Relaxed structures from a DFT study of Sn at the coincidence interface of Cu(111) with Ru(0001)

They can include metastable forms and reference structures, such as a clean host or a free molecule. Learned potentials proposed many of the starting structures, and made any amorphous part.

A periodic cell (Cu90Ru48Sn), relaxed in r2SCAN with the first 25 atoms held:
139
Lattice="8.8487 2.1895 0 -6.3205 6.5684 0 0 0 23.3596" pbc="T T T"
Ru 1.865 1.82 19.224
Ru -0.64 2.51 19.224
Ru 6.286 2.876 19.211
Ru 3.736 3.631 19.201
Ru 1.248 4.398 19.211
Ru -1.245 5.075 19.206
Ru 5.706 5.415 19.201
Ru -3.764 5.81 19.211
Ru 3.176 6.228 19.201
Ru -6.305 6.564 19.224
Ru 0.625 6.946 19.206
Ru -1.931 7.631 19.206
Cu 0.414 1.442 21.442
Cu 3.009 1.428 21.478
Cu 5.542 1.465 21.459
Cu 1.751 3.516 21.503
Cu -0.872 3.696 21.478
Cu 6.797 3.752 21.503
Cu 0.398 5.747 21.459
Cu -4.779 5.815 21.503
Cu -2.171 5.871 21.459
Cu 1.633 7.959 21.478
Cu 4.341 3.645 21.597
Cu -3.459 3.742 21.597
Cu 2.886 5.696 21.597
Cu 1.688 0.74 0.167
Cu -2.118 2.923 0.214
Cu 0.396 2.896 0.166
Cu 2.968 2.904 0.215
Cu 5.53 2.897 0.225
Cu 8.024 2.889 0.166
Cu -3.392 5.146 0.226
Cu -0.875 5.102 0.18
Cu 1.649 5.052 0.227
Cu -2.087 7.306 0.18
Cu 0.428 7.254 0.18
Cu 2.937 7.266 0.214
Cu 4.212 5.095 0.278
Cu -0.844 2.161 2.241
Cu 1.679 2.191 2.241
Cu 6.77 2.16 2.246
Cu 0.399 4.354 2.248
Cu -5.877 6.56 2.241
Cu -3.363 6.585 2.248
Cu -0.837 6.556 2.232
Cu 4.228 2.188 2.255
Cu -2.117 4.369 2.255
Cu 2.943 4.364 2.29
Cu 5.489 4.359 2.288
Cu 1.696 6.543 2.256
Cu 4.222 6.566 2.289
Cu 0.435 1.452 4.308
Cu 2.947 1.478 4.293
Cu 5.495 1.452 4.283
Cu -3.357 3.632 4.338
Cu -0.845 3.612 4.295
Cu 1.677 3.649 4.324
Cu 4.22 3.642 4.338
Cu 6.759 3.617 4.321
Cu -4.604 5.844 4.321
Cu -2.097 5.831 4.284
Cu 0.435 5.825 4.286
Cu 2.968 5.835 4.34
Cu 1.731 8.02 4.292
Cu -0.825 5.044 6.292
Cu -2.135 7.32 6.289
Cu 0.494 7.322 6.289
Cu 1.701 0.74 6.38
Cu -2.093 2.871 6.389
Cu 0.43 2.901 6.383
Cu 2.937 2.939 6.387
Cu 5.484 2.91 6.378
Cu 8.044 2.911 6.381
Cu -3.341 5.089 6.378
Cu 1.708 5.117 6.383
Cu 4.232 5.101 6.409
Cu 3.008 7.307 6.389
Cu 4.152 2.249 8.443
Cu 6.789 2.261 8.445
Cu -2.095 4.269 8.45
Cu -3.419 6.54 8.442
Sn -0.814 6.565 8.396
Cu -0.809 2.171 8.485
Cu 1.691 2.182 8.481
Cu 0.498 4.318 8.452
Cu 2.968 4.406 8.48
Cu 5.474 4.356 8.479
Cu 4.266 6.546 8.479
Cu -5.864 6.58 8.483
Cu 1.81 6.606 8.452
Cu 2.902 1.323 10.536
Cu 5.359 1.521 10.504
Cu -2.037 5.687 10.511
Cu 0.57 5.947 10.521
Cu 1.644 8.157 10.546
Cu 0.445 1.454 10.592
Cu -3.306 3.591 10.585
Cu -0.673 3.647 10.551
Cu 4.159 3.644 10.58
Cu 1.765 3.664 10.56
Cu 6.711 3.692 10.557
Cu -4.609 5.766 10.556
Cu 3.009 5.896 10.589
Ru 3.4 2.188 12.829
Ru 0.824 2.882 12.817
Ru 7.817 3.245 12.816
Ru -1.72 3.635 12.83
Ru 5.298 3.999 12.832
Ru 2.734 4.688 12.834
Ru 4.608 6.56 12.834
Ru -4.849 6.93 12.817
Ru 2.108 7.232 12.829
Ru 0.179 5.404 12.868
Ru -2.345 6.22 12.87
Ru -0.375 7.995 12.868
Ru 1.894 1.807 14.94
Ru -0.641 2.528 14.94
Ru 6.319 2.9 14.945
Ru 1.263 4.351 14.949
Ru -1.28 5.081 14.94
Ru -3.803 5.815 14.95
Ru 0.637 6.901 14.94
Ru -1.898 7.651 14.937
Ru 2.528 8.73 14.942
Ru 3.79 3.635 14.96
Ru 5.675 5.447 14.96
Ru 3.163 6.174 14.964
Ru 3.363 2.168 17.101
Ru 0.834 2.902 17.1
Ru 7.789 3.257 17.101
Ru -1.689 3.624 17.1
Ru 5.258 3.984 17.119
Ru 2.729 4.73 17.118
Ru 0.201 5.457 17.083
Ru -2.316 6.184 17.085
Ru 4.639 6.547 17.12
Ru -4.845 6.914 17.102
Ru 2.102 7.28 17.101
Ru -0.428 8 17.084

A slab (Cu90Ru48Sn), relaxed in r2SCAN with the first 25 atoms held:
139
Lattice="8.8487 2.1895 0 -6.3205 6.5684 0 0 0 34.05" pbc="T T F"
Ru 1.866 1.82 12.896
Ru -0.639 2.51 12.896
Ru 6.286 2.876 12.884
Ru 3.737 3.631 12.874
Ru 1.248 4.398 12.884
Ru -1.245 5.075 12.879
Ru 5.706 5.415 12.874
Ru -3.764 5.81 12.884
Ru 3.176 6.228 12.874
Ru -6.305 6.564 12.896
Ru 0.625 6.947 12.879
Ru -1.93 7.631 12.879
Cu 0.414 1.442 15.114
Cu 5.542 1.466 15.132
Cu 0.399 5.747 15.132
Cu -2.17 5.871 15.132
Cu 3.009 1.429 15.15
Cu 1.751 3.516 15.176
Cu -0.872 3.696 15.15
Cu 6.798 3.752 15.176
Cu -4.779 5.815 15.176
Cu 1.633 7.959 15.15
Cu 4.342 3.646 15.269
Cu -3.458 3.742 15.269
Cu 2.887 5.697 15.269
Ru 3.357 2.174 6.508
Ru 0.828 2.9 6.507
Ru 7.785 3.263 6.507
Ru -1.699 3.627 6.507
Ru 5.254 3.995 6.51
Ru 2.727 4.726 6.51
Ru 0.198 5.454 6.504
Ru -2.33 6.186 6.504
Ru 4.625 6.549 6.511
Ru -4.856 6.917 6.508
Ru 2.098 7.28 6.507
Ru -0.433 8.009 6.504
Ru 1.885 1.807 8.612
Ru -0.643 2.535 8.612
Ru 6.309 2.902 8.606
Ru 3.78 3.632 8.604
Ru 1.255 4.361 8.605
Ru -1.275 5.088 8.598
Ru 5.677 5.453 8.605
Ru -3.803 5.819 8.606
Ru 3.152 6.186 8.604
Ru 0.624 6.916 8.598
Ru -1.909 7.646 8.599
Ru 2.519 8.74 8.612
Ru 3.361 2.171 10.775
Ru 0.833 2.907 10.78
Ru 7.785 3.262 10.78
Ru -1.691 3.63 10.775
Ru 5.254 3.989 10.788
Ru 2.728 4.734 10.787
Ru 0.201 5.462 10.753
Ru -2.318 6.185 10.752
Ru 4.636 6.55 10.787
Ru -4.848 6.915 10.78
Ru 2.1 7.283 10.775
Ru -0.432 8.005 10.753
Cu 1.681 0.73 17.214
Cu 0.392 2.889 17.214
Cu 8.015 2.883 17.212
Cu -0.878 5.097 17.23
Cu 0.419 7.249 17.227
Cu -2.094 7.296 17.228
Cu -2.122 2.917 17.258
Cu 2.96 2.894 17.258
Cu 5.521 2.887 17.271
Cu 1.643 5.048 17.268
Cu -3.397 5.137 17.271
Cu 4.205 5.087 17.314
Cu 2.927 7.261 17.259
Cu 6.752 2.149 19.311
Cu -0.855 2.154 19.299
Cu 1.67 2.172 19.302
Cu 4.213 2.168 19.315
Cu 0.393 4.345 19.309
Cu 5.474 4.348 19.331
Cu -2.124 4.359 19.314
Cu 2.931 4.351 19.332
Cu -5.9 6.546 19.299
Cu -0.851 6.546 19.305
Cu 1.673 6.532 19.316
Cu -3.376 6.566 19.311
Cu 4.204 6.551 19.332
Cu 0.407 1.427 21.37
Cu 2.936 1.434 21.376
Cu 5.468 1.429 21.378
Cu -3.383 3.617 21.383
Cu -0.861 3.611 21.373
Cu 1.666 3.618 21.381
Cu 4.2 3.618 21.385
Cu 6.732 3.61 21.377
Cu -4.644 5.813 21.377
Cu -2.119 5.81 21.375
Cu 0.404 5.804 21.379
Cu 2.936 5.808 21.386
Cu 1.681 7.993 21.378
Cu 1.671 0.696 23.441
Cu -2.124 2.881 23.441
Cu 0.403 2.883 23.441
Cu 2.932 2.886 23.445
Cu 5.46 2.889 23.449
Cu 7.991 2.884 23.44
Cu -3.385 5.074 23.441
Cu -0.862 5.068 23.443
Cu 1.669 5.074 23.443
Cu 4.198 5.076 23.446
Cu -2.123 7.264 23.44
Cu 0.407 7.264 23.442
Cu 2.941 7.265 23.449
Cu 1.666 2.15 25.496
Cu 4.196 2.15 25.5
Cu -0.865 2.154 25.498
Cu 6.721 2.155 25.493
Cu -2.138 4.332 25.513
Cu 0.4 4.339 25.499
Cu 2.937 4.339 25.5
Cu 5.459 4.354 25.517
Cu -5.918 6.527 25.5
Cu -3.393 6.523 25.497
Cu -0.865 6.523 25.492
Cu 1.674 6.528 25.494
Cu 4.208 6.521 25.517
Cu 0.407 1.414 27.534
Cu 2.926 1.421 27.534
Cu 5.462 1.411 27.531
Cu 1.661 3.599 27.534
Cu 0.402 5.799 27.53
Cu 1.659 7.982 27.532
Cu -0.823 3.606 27.554
Cu 4.174 3.569 27.556
Cu 6.746 3.57 27.555
Cu -4.677 5.828 27.557
Cu -2.109 5.832 27.552
Cu 2.887 5.791 27.555
Sn -3.392 3.604 28.17

A slab (Cu91Ru48Sn), relaxed in r2SCAN with the first 25 atoms held:
140
Lattice="8.8487 2.1895 0 -6.3205 6.5684 0 0 0 34.05" pbc="T T F"
Ru 1.866 1.82 12.896
Ru -0.639 2.51 12.896
Ru 6.286 2.876 12.884
Ru 3.737 3.631 12.874
Ru 1.248 4.398 12.884
Ru -1.245 5.075 12.879
Ru 5.706 5.415 12.874
Ru -3.764 5.81 12.884
Ru 3.176 6.228 12.874
Ru -6.305 6.564 12.896
Ru 0.625 6.947 12.879
Ru -1.93 7.631 12.879
Cu 0.414 1.442 15.114
Cu 5.542 1.466 15.132
Cu 0.399 5.747 15.132
Cu -2.17 5.871 15.132
Cu 3.009 1.429 15.15
Cu 1.751 3.516 15.176
Cu -0.872 3.696 15.15
Cu 6.798 3.752 15.176
Cu -4.779 5.815 15.176
Cu 1.633 7.959 15.15
Cu 4.342 3.646 15.269
Cu -3.458 3.742 15.269
Cu 2.887 5.697 15.269
Sn 2.518 8.728 4.275
Ru 3.36 2.17 6.507
Ru 0.829 2.906 6.509
Ru 7.75 3.301 6.483
Ru -1.704 3.626 6.505
Ru 5.255 4 6.509
Ru 2.723 4.724 6.51
Ru 0.201 5.45 6.503
Ru -2.328 6.19 6.504
Ru 4.628 6.546 6.51
Ru -4.807 6.93 6.481
Ru 2.082 7.229 6.485
Ru -0.438 8.009 6.505
Ru 1.887 1.809 8.621
Ru -0.644 2.535 8.621
Ru 6.308 2.903 8.614
Ru 3.78 3.632 8.598
Ru 1.256 4.362 8.604
Ru -1.275 5.088 8.592
Ru 5.679 5.452 8.602
Ru -3.801 5.819 8.613
Ru 3.152 6.184 8.614
Ru 0.624 6.915 8.607
Ru -1.91 7.646 8.597
Ru 2.519 8.741 8.604
Ru 3.363 2.172 10.774
Ru 0.833 2.908 10.782
Ru 7.786 3.259 10.779
Ru -1.692 3.631 10.774
Ru 5.253 3.99 10.787
Ru 2.728 4.732 10.787
Ru 0.2 5.461 10.752
Ru -2.317 6.185 10.752
Ru 4.637 6.549 10.789
Ru -4.852 6.914 10.777
Ru 2.101 7.286 10.773
Ru -0.434 8.004 10.754
Cu 1.681 0.729 17.214
Cu 0.393 2.889 17.214
Cu 8.015 2.883 17.213
Cu -0.877 5.096 17.23
Cu 0.42 7.249 17.23
Cu -2.093 7.296 17.229
Cu -2.121 2.916 17.258
Cu 2.961 2.894 17.258
Cu 5.521 2.888 17.271
Cu 1.644 5.048 17.27
Cu -3.395 5.136 17.272
Cu 4.206 5.087 17.315
Cu 2.929 7.26 17.258
Cu -0.855 2.154 19.3
Cu 1.67 2.17 19.301
Cu 4.213 2.168 19.316
Cu 6.75 2.15 19.311
Cu 0.392 4.345 19.31
Cu 2.933 4.35 19.333
Cu 5.475 4.348 19.334
Cu -2.125 4.357 19.317
Cu -5.899 6.544 19.3
Cu -0.852 6.542 19.305
Cu 1.676 6.532 19.316
Cu -3.378 6.564 19.311
Cu 4.205 6.55 19.334
Cu 0.409 1.427 21.371
Cu 2.936 1.434 21.377
Cu 5.468 1.427 21.377
Cu -3.383 3.617 21.389
Cu -0.861 3.612 21.376
Cu 1.666 3.616 21.38
Cu 4.201 3.617 21.387
Cu 6.732 3.612 21.38
Cu -4.645 5.812 21.381
Cu -2.12 5.809 21.377
Cu 0.406 5.804 21.376
Cu 2.937 5.806 21.388
Cu 1.679 7.993 21.377
Cu 1.67 0.698 23.442
Cu -2.122 2.884 23.446
Cu 0.404 2.884 23.442
Cu 2.932 2.887 23.446
Cu 5.463 2.885 23.445
Cu 7.992 2.885 23.442
Cu -3.386 5.077 23.445
Cu -0.86 5.074 23.441
Cu 1.668 5.075 23.445
Cu -2.123 7.266 23.441
Cu 0.407 7.264 23.441
Cu 2.935 7.265 23.446
Cu 4.198 5.075 23.45
Cu -0.861 2.147 25.502
Cu 1.666 2.148 25.502
Cu 4.195 2.148 25.502
Cu 6.724 2.148 25.501
Cu -2.125 4.338 25.502
Cu 0.402 4.337 25.5
Cu 2.93 4.338 25.504
Cu 5.46 4.337 25.504
Cu -5.917 6.527 25.502
Cu -3.389 6.528 25.501
Cu -0.861 6.527 25.499
Cu 1.667 6.527 25.502
Cu 4.196 6.527 25.505
Cu 0.403 1.415 27.544
Cu 2.931 1.416 27.543
Cu 5.46 1.415 27.543
Cu -3.389 3.605 27.546
Cu -0.861 3.605 27.544
Cu 1.666 3.605 27.544
Cu 4.195 3.604 27.545
Cu 6.724 3.604 27.546
Cu -4.653 5.795 27.544
Cu -2.125 5.795 27.542
Cu 0.403 5.794 27.543
Cu 2.931 5.795 27.545
Cu 1.667 7.984 27.544

A slab (Cu91Ru48Sn), relaxed in r2SCAN with the first 25 atoms held:
140
Lattice="8.8487 2.1895 0 -6.3205 6.5684 0 0 0 34.05" pbc="T T F"
Ru 1.866 1.82 12.896
Ru -0.639 2.51 12.896
Ru 6.286 2.876 12.884
Ru 3.737 3.631 12.874
Ru 1.248 4.398 12.884
Ru -1.245 5.075 12.879
Ru 5.706 5.415 12.874
Ru -3.764 5.81 12.884
Ru 3.176 6.228 12.874
Ru -6.305 6.564 12.896
Ru 0.625 6.947 12.879
Ru -1.93 7.631 12.879
Cu 0.414 1.442 15.114
Cu 5.542 1.466 15.132
Cu 0.399 5.747 15.132
Cu -2.17 5.871 15.132
Cu 3.009 1.429 15.15
Cu 1.751 3.516 15.176
Cu -0.872 3.696 15.15
Cu 6.798 3.752 15.176
Cu -4.779 5.815 15.176
Cu 1.633 7.959 15.15
Cu 4.342 3.646 15.269
Cu -3.458 3.742 15.269
Cu 2.887 5.697 15.269
Sn 0.414 1.434 4.243
Ru 3.364 2.175 6.503
Ru 0.834 2.921 6.484
Ru 7.764 3.258 6.487
Ru -1.701 3.632 6.503
Ru 5.255 3.995 6.515
Ru 2.729 4.727 6.515
Ru 0.199 5.454 6.509
Ru -2.328 6.185 6.51
Ru 4.626 6.547 6.515
Ru -4.839 6.901 6.485
Ru 2.098 7.274 6.502
Ru -0.432 8.009 6.51
Ru 1.886 1.808 8.618
Ru -0.642 2.535 8.62
Ru 6.308 2.901 8.629
Ru 3.779 3.634 8.599
Ru 1.256 4.363 8.627
Ru -1.271 5.088 8.594
Ru 5.678 5.451 8.599
Ru -3.801 5.818 8.628
Ru 3.155 6.186 8.599
Ru 0.624 6.918 8.593
Ru -1.909 7.644 8.594
Ru 2.52 8.74 8.619
Ru 3.363 2.171 10.776
Ru 0.832 2.905 10.774
Ru 7.786 3.262 10.774
Ru -1.692 3.631 10.776
Ru 5.253 3.991 10.788
Ru 2.731 4.735 10.786
Ru 0.2 5.463 10.753
Ru -2.316 6.185 10.752
Ru 4.636 6.547 10.787
Ru -4.849 6.916 10.773
Ru 2.099 7.281 10.776
Ru -0.433 8.003 10.754
Cu 1.681 0.729 17.213
Cu 0.393 2.889 17.213
Cu 8.016 2.883 17.213
Cu -0.877 5.095 17.229
Cu 0.42 7.249 17.229
Cu -2.094 7.295 17.229
Cu -2.122 2.916 17.257
Cu 2.961 2.894 17.257
Cu 5.521 2.887 17.27
Cu 1.643 5.046 17.269
Cu -3.396 5.136 17.27
Cu 4.206 5.086 17.315
Cu 2.929 7.26 17.257
Cu 6.75 2.149 19.31
Cu -0.855 2.153 19.299
Cu 1.669 2.17 19.299
Cu 4.213 2.168 19.314
Cu 0.392 4.343 19.309
Cu 2.932 4.349 19.332
Cu 5.475 4.347 19.332
Cu -2.125 4.357 19.315
Cu -5.9 6.543 19.299
Cu -0.852 6.541 19.303
Cu 1.676 6.531 19.314
Cu 4.205 6.549 19.332
Cu -3.378 6.563 19.311
Cu 0.408 1.426 21.369
Cu 2.935 1.433 21.375
Cu 5.467 1.425 21.374
Cu -3.384 3.615 21.386
Cu -0.862 3.611 21.374
Cu 1.666 3.615 21.378
Cu 4.2 3.616 21.386
Cu 6.732 3.61 21.378
Cu -4.645 5.811 21.379
Cu -2.121 5.808 21.375
Cu 0.406 5.803 21.374
Cu 2.936 5.805 21.386
Cu 1.679 7.992 21.374
Cu 1.669 0.697 23.439
Cu -2.123 2.882 23.443
Cu 0.403 2.883 23.439
Cu 2.931 2.885 23.443
Cu 5.462 2.883 23.442
Cu 7.991 2.883 23.439
Cu -3.387 5.075 23.442
Cu -0.86 5.073 23.438
Cu 1.667 5.073 23.442
Cu 4.197 5.074 23.448
Cu -2.123 7.264 23.438
Cu 0.406 7.263 23.438
Cu 2.934 7.264 23.443
Cu -0.862 2.146 25.498
Cu 1.665 2.147 25.498
Cu 4.194 2.147 25.498
Cu 6.723 2.146 25.497
Cu -2.126 4.336 25.498
Cu 0.401 4.335 25.497
Cu 2.929 4.336 25.501
Cu 5.458 4.335 25.501
Cu -5.918 6.526 25.498
Cu -3.39 6.526 25.497
Cu -0.862 6.525 25.495
Cu 1.666 6.526 25.498
Cu 4.195 6.526 25.501
Cu 0.402 1.414 27.54
Cu 2.93 1.414 27.539
Cu 5.459 1.413 27.538
Cu -3.39 3.603 27.542
Cu -0.862 3.603 27.54
Cu 1.665 3.603 27.54
Cu 4.194 3.603 27.541
Cu 6.723 3.603 27.541
Cu -4.654 5.793 27.54
Cu -2.126 5.793 27.538
Cu 0.402 5.792 27.538
Cu 2.93 5.793 27.541
Cu 1.666 7.982 27.539
